Relaxed surfaces of HfZrO4 (P-1)

Miller indices refer to the conventional cell with roughly a = 5.1 Å, b = 5.2 Å, c = 5.3 Å, alpha = 90.0°, beta = 99.4°, gamma = 90.0°. A slab's termination, or an adsorbate's site, needn't be the most stable one. Unless it was free, the lattice is the bulk crystal's, which may come from another functional.

A (-111) slab with CO added as an adsorbate (1 C, 6 Hf, 25 O and 6 Zr atoms), relaxed in r2SCAN with the first 23 atoms held:
38
Lattice="6.7558 0 0 -3.2424 6.5627 0 0 0 23.8088" pbc="T T F"
O 1.949 3.201 6.252
O 4.937 2.325 6.711
O 0.212 5.578 6.809
O 0.349 1.187 7.226
Zr 0.199 3.303 7.161
Hf 5.092 0.389 7.417
O 3.247 5.374 7.352
Zr 3.324 3.307 7.673
Hf -1.578 6.247 7.704
O 3.122 1.127 8.208
O -1.429 4.269 8.405
O 1.408 3.463 8.75
O 5.32 0.619 9.387
O -1.854 6.504 9.762
O 3.59 3.058 10.002
Zr 3.371 0.869 10.302
Hf -1.648 4.426 10.537
O 0.316 5.389 10.496
O -0.322 2.883 10.812
Hf 1.642 3.846 10.772
Zr -0.134 0.84 11.007
O 3.16 5.215 11.307
O 1.848 1.768 11.546
O 4.672 1.073 11.925
O -1.404 4.836 12.552
O 1.427 4.01 12.894
O 0.116 0.591 13.117
Hf 1.589 2.027 13.593
Zr 3.433 4.968 13.618
Hf 4.91 1.314 13.935
O 3.515 2.904 13.902
O 2.892 0.529 14.121
Zr -0.192 4.97 14.138
O -0.168 2.719 14.517
O 1.819 5.921 14.599
O -1.947 5.038 15.057
C 4.716 1.91 16.378
O 4.692 2.297 17.432

A (-111) slab with CO added as an adsorbate (1 C, 6 Hf, 25 O and 6 Zr atoms), relaxed in r2SCAN with the first 23 atoms held:
38
Lattice="6.7558 0 0 -3.2424 6.5627 0 0 0 23.8088" pbc="T T F"
O 1.949 3.201 6.252
O 4.937 2.325 6.711
O 0.212 5.578 6.809
O 0.349 1.187 7.226
Zr 0.199 3.303 7.161
Hf 5.092 0.389 7.417
O 3.247 5.374 7.352
Zr 3.324 3.307 7.673
Hf -1.578 6.247 7.704
O 3.122 1.127 8.208
O -1.429 4.269 8.405
O 1.408 3.463 8.75
O 5.32 0.619 9.387
O -1.854 6.504 9.762
O 3.59 3.058 10.002
Zr 3.371 0.869 10.302
Hf -1.648 4.426 10.537
O 0.316 5.389 10.496
O -0.322 2.883 10.812
Hf 1.642 3.846 10.772
Zr -0.134 0.84 11.007
O 3.16 5.215 11.307
O 1.848 1.768 11.546
O 4.67 1.093 11.917
O -1.415 4.776 12.57
O 1.417 4.003 12.916
O 0.121 0.579 13.086
Hf 1.569 2.02 13.603
Zr 3.428 4.958 13.618
Hf 4.906 1.326 13.883
O 3.494 2.892 13.974
O 2.883 0.517 14.094
Zr -0.192 4.986 14.186
O -0.229 2.657 14.509
O 1.827 5.967 14.581
O -1.984 5.092 15.061
C 0.103 4.45 16.681
O -0.041 4.124 17.748

A (-111) slab with NH3 added as an adsorbate (3 H, 6 Hf, 1 N, 24 O and 6 Zr atoms), relaxed in r2SCAN with the first 23 atoms held:
40
Lattice="6.7558 0 0 -3.2424 6.5627 0 0 0 23.8088" pbc="T T F"
O 1.949 3.201 6.252
O 4.937 2.325 6.711
O 0.212 5.578 6.809
O 0.349 1.187 7.226
Zr 0.199 3.303 7.161
Hf 5.092 0.389 7.417
O 3.247 5.374 7.352
Zr 3.324 3.307 7.673
Hf -1.578 6.247 7.704
O 3.122 1.127 8.208
O -1.429 4.269 8.405
O 1.408 3.463 8.75
O 5.32 0.619 9.387
O -1.854 6.504 9.762
O 3.59 3.058 10.002
Zr 3.371 0.869 10.302
Hf -1.648 4.426 10.537
O 0.316 5.389 10.496
O -0.322 2.883 10.812
Hf 1.642 3.846 10.772
Zr -0.134 0.84 11.007
O 3.16 5.215 11.307
O 1.848 1.768 11.546
O 4.672 1.055 11.932
O -1.396 4.87 12.55
O 1.429 4.028 12.885
O 0.118 0.591 13.131
Hf 1.609 2.025 13.581
Zr 3.431 4.965 13.6
O 3.527 2.905 13.815
Hf 4.928 1.313 13.976
Zr -0.175 4.966 14.127
O 2.889 0.531 14.175
O -0.111 2.736 14.521
O 1.831 5.906 14.617
O -1.941 4.963 15.073
H 4.633 3.02 16.111
N 4.637 2.002 16.223
H 3.774 1.708 16.663
H 5.409 1.758 16.832

A (11-1) slab (6 Hf, 24 O and 6 Zr atoms), relaxed in r2SCAN:
36
Lattice="6.7558 0 0 3.237 6.5434 0 0 0 23.7987" pbc="T T F"
O 6.672 4.923 7.499
O 2.901 5.75 7.947
O 4.927 2.583 8.034
Hf 4.922 4.799 8.402
O 1.82 0.366 8.453
O 7.967 2.765 8.618
Zr 6.581 1.163 8.655
Zr 3.145 1.882 8.926
Hf 8.035 4.819 8.918
O 4.616 0.428 9.447
O 3.301 3.863 9.648
O 6.118 4.663 9.982
O 6.809 0.92 10.647
O 2.866 1.587 11.011
O 8.302 5.059 11.223
Hf 4.856 0.676 11.542
O 5.04 2.708 11.718
Zr 3.08 3.684 11.788
Zr 6.366 4.259 12.011
O 4.405 5.235 12.081
Hf 1.353 0.724 12.257
O 7.899 2.884 12.575
O 6.579 6.356 12.788
O 6.155 0.479 13.152
O 3.328 3.28 13.817
O 6.145 4.08 14.151
O 1.593 0.972 14.352
Hf 8.166 3.124 14.881
Zr 6.3 6.062 14.872
Zr 6.383 0.237 15.143
O 8.235 5.178 15.181
O 4.388 1.034 15.346
Hf 4.524 3.144 15.397
O 4.518 5.36 15.765
O 6.544 2.193 15.851
O 2.773 3.02 16.299

A (11-1) slab with CO added as an adsorbate (1 C, 6 Hf, 25 O and 6 Zr atoms), relaxed in r2SCAN with the first 23 atoms held:
38
Lattice="6.7558 0 0 3.237 6.5434 0 0 0 23.7987" pbc="T T F"
O 6.672 4.923 6.249
O 2.901 5.75 6.697
O 4.927 2.583 6.784
O 1.82 0.366 7.203
Hf 4.922 4.799 7.152
Zr 6.581 1.163 7.405
O 7.967 2.765 7.368
Zr 3.145 1.882 7.676
Hf 8.035 4.819 7.668
O 4.616 0.428 8.197
O 3.301 3.863 8.398
O 6.118 4.663 8.732
O 6.809 0.92 9.397
O 2.866 1.587 9.761
O 8.302 5.059 9.973
Hf 4.856 0.676 10.292
O 5.04 2.708 10.468
Zr 3.08 3.684 10.538
Zr 6.366 4.259 10.761
O 4.405 5.235 10.831
Hf 1.353 0.724 11.007
O 7.899 2.884 11.325
O 6.579 6.356 11.538
O 6.155 0.493 11.904
O 3.336 3.26 12.563
O 6.148 4.076 12.892
O 1.594 0.967 13.117
Hf 8.174 3.124 13.618
Zr 6.316 6.061 13.61
Zr 6.39 0.246 13.931
O 8.245 5.175 13.886
O 4.392 1.033 14.124
Hf 4.537 3.145 14.139
O 4.566 5.338 14.532
O 6.55 2.219 14.605
O 2.781 3.052 15.052
C 9.453 6.153 16.424
O 9.45 5.749 17.472

A (11-1) slab with CO added as an adsorbate (1 C, 6 Hf, 25 O and 6 Zr atoms), relaxed in r2SCAN with the first 23 atoms held:
38
Lattice="6.7558 0 0 3.237 6.5434 0 0 0 23.7987" pbc="T T F"
O 6.672 4.923 6.249
O 2.901 5.75 6.697
O 4.927 2.583 6.784
O 1.82 0.366 7.203
Hf 4.922 4.799 7.152
Zr 6.581 1.163 7.405
O 7.967 2.765 7.368
Zr 3.145 1.882 7.676
Hf 8.035 4.819 7.668
O 4.616 0.428 8.197
O 3.301 3.863 8.398
O 6.118 4.663 8.732
O 6.809 0.92 9.397
O 2.866 1.587 9.761
O 8.302 5.059 9.973
Hf 4.856 0.676 10.292
O 5.04 2.708 10.468
Zr 3.08 3.684 10.538
Zr 6.366 4.259 10.761
O 4.405 5.235 10.831
Hf 1.353 0.724 11.007
O 7.899 2.884 11.325
O 6.579 6.356 11.538
O 6.154 0.478 11.897
O 3.326 3.313 12.58
O 6.137 4.081 12.916
O 1.601 0.976 13.086
Hf 8.167 3.133 13.611
Zr 6.296 6.069 13.62
Zr 6.391 0.231 13.884
O 8.225 5.184 13.945
O 4.383 1.039 14.113
Hf 4.538 3.128 14.189
O 4.505 5.4 14.521
O 6.562 2.17 14.582
O 2.741 3.002 15.056
C 4.803 3.549 16.655
O 4.667 3.807 17.741

A (11-1) slab with NH3 added as an adsorbate (3 H, 6 Hf, 1 N, 24 O and 6 Zr atoms), relaxed in r2SCAN with the first 23 atoms held:
40
Lattice="6.7558 0 0 3.237 6.5434 0 0 0 23.7987" pbc="T T F"
O 6.672 4.923 6.249
O 2.901 5.75 6.697
O 4.927 2.583 6.784
O 1.82 0.366 7.203
Hf 4.922 4.799 7.152
Zr 6.581 1.163 7.405
O 7.967 2.765 7.368
Zr 3.145 1.882 7.676
Hf 8.035 4.819 7.668
O 4.616 0.428 8.197
O 3.301 3.863 8.398
O 6.118 4.663 8.732
O 6.809 0.92 9.397
O 2.866 1.587 9.761
O 8.302 5.059 9.973
Hf 4.856 0.676 10.292
O 5.04 2.708 10.468
Zr 3.08 3.684 10.538
Zr 6.366 4.259 10.761
O 4.405 5.235 10.831
Hf 1.353 0.724 11.007
O 7.899 2.884 11.325
O 6.579 6.356 11.538
O 6.155 0.51 11.91
O 3.344 3.227 12.561
O 6.148 4.057 12.883
O 1.597 0.969 13.129
Hf 8.173 3.127 13.599
Zr 6.334 6.064 13.596
O 8.256 5.177 13.799
Zr 6.408 0.245 13.973
Hf 4.555 3.147 14.126
O 4.387 1.032 14.181
O 4.622 5.325 14.537
O 6.562 2.232 14.623
O 2.785 3.129 15.067
H 2.595 5.034 16.104
N 9.356 6.05 16.242
H 8.496 6.335 16.694
H 3.374 6.276 16.854

A (11-1) slab with NH3 added as an adsorbate (3 H, 6 Hf, 1 N, 24 O and 6 Zr atoms), relaxed in r2SCAN with the first 23 atoms held:
40
Lattice="6.7558 0 0 3.237 6.5434 0 0 0 23.7987" pbc="T T F"
O 6.672 4.923 6.249
O 2.901 5.75 6.697
O 4.927 2.583 6.784
O 1.82 0.366 7.203
Hf 4.922 4.799 7.152
Zr 6.581 1.163 7.405
O 7.967 2.765 7.368
Zr 3.145 1.882 7.676
Hf 8.035 4.819 7.668
O 4.616 0.428 8.197
O 3.301 3.863 8.398
O 6.118 4.663 8.732
O 6.809 0.92 9.397
O 2.866 1.587 9.761
O 8.302 5.059 9.973
Hf 4.856 0.676 10.292
O 5.04 2.708 10.468
Zr 3.08 3.684 10.538
Zr 6.366 4.259 10.761
O 4.405 5.235 10.831
Hf 1.353 0.724 11.007
O 7.899 2.884 11.325
O 6.579 6.356 11.538
O 6.152 0.475 11.894
O 3.319 3.344 12.594
O 6.133 4.081 12.933
O 1.608 0.98 13.072
Hf 8.175 3.14 13.605
Zr 6.294 6.076 13.617
Zr 6.402 0.227 13.875
O 8.218 5.191 13.972
O 4.384 1.044 14.131
Hf 4.544 3.118 14.226
O 4.508 5.439 14.544
O 6.584 2.149 14.586
O 2.72 2.994 15.066
N 4.993 3.432 16.542
H 4.765 4.399 16.736
H 5.932 3.219 16.856
H 4.321 2.848 17.025
